Relaxed crystal structures

Hf3Te4 (C2/m), relaxed in r2SCAN+rVV10:
{"group": "I2/m", "cell": {"a": 7.227, "b": 3.885, "c": 13.09, "beta": 90.06}, "sites": [["Hf", "2a", 0, 0, 0], ["Hf", "4i", 0.9423, 0, 0.2488], ["Te", "4i", 0.3236, 0, 0.3629], ["Te", "4i", 0.348, 0, 0.8986]]}

Rb2Hf3Te6 (C2/m), relaxed in r2SCAN+rVV10:
{"group": "C2/m", "cell": {"a": 7.024, "b": 12.149, "c": 9.095, "beta": 104.98}, "sites": [["Rb", "4g", 0, 0.1657, 0], ["Hf", "2c", 0, 0, 0.5], ["Hf", "4h", 0, 0.3308, 0.5], ["Te", "4i", 0.2724, 0, 0.3063], ["Te", "8j", 0.2351, 0.1644, 0.6959]]}

Rb2Hf3Te6 (C2/m), relaxed in PBEsol:
{"group": "C2/m", "cell": {"a": 6.926, "b": 11.983, "c": 9.127, "beta": 104.73}, "sites": [["Rb", "4g", 0, 0.1658, 0], ["Hf", "2c", 0, 0, 0.5], ["Hf", "4h", 0, 0.331, 0.5], ["Te", "4i", 0.2718, 0, 0.3061], ["Te", "8j", 0.235, 0.1646, 0.6962]]}
